Relaxed crystal structures

ZnAlPS (P3m1), relaxed in r2SCAN:
{"group": "P3m1", "cell": {"a": 3.849, "c": 18.809}, "sites": [["Zn", "1a", 0, 0, 0], ["P", "1a", 0, 0, 0.1243], ["Al", "1b", "1/3", "2/3", 0.1644], ["P", "1b", "1/3", "2/3", 0.2928], ["Al", "1c", "2/3", "1/3", 0.3332], ["P", "1c", "2/3", "1/3", 0.4617], ["Al", "1a", 0, 0, 0.5016], ["S", "1a", 0, 0, 0.6247], ["Zn", "1b", "1/3", "2/3", 0.6687], ["S", "1b", "1/3", "2/3", 0.7897], ["Zn", "1c", "2/3", "1/3", 0.8337], ["S", "1c", "2/3", "1/3", 0.9548]]}

ZnAlPS (Pmn21), relaxed in r2SCAN:
{"group": "Pmn2_1", "cell": {"a": 3.846, "b": 7.661, "c": 5.436}, "sites": [["Zn", "2a", 0, 0.1341, 0], ["Al", "2a", 0, 0.6237, -0.0093], ["S", "2a", 0, 0.8765, 0.758], ["P", "2a", 0, 0.3743, 0.7379]]}

ZnAlPS (R3m), relaxed in PBEsol:
{"group": "R3m", "cell": {"a": 3.834, "c": 18.688}, "sites": [["Zn", "3a", 0, 0, 0], ["Al", "3a", 0, 0, 0.4982], ["P", "3a", 0, 0, 0.1243], ["S", "3a", 0, 0, 0.6218]]}
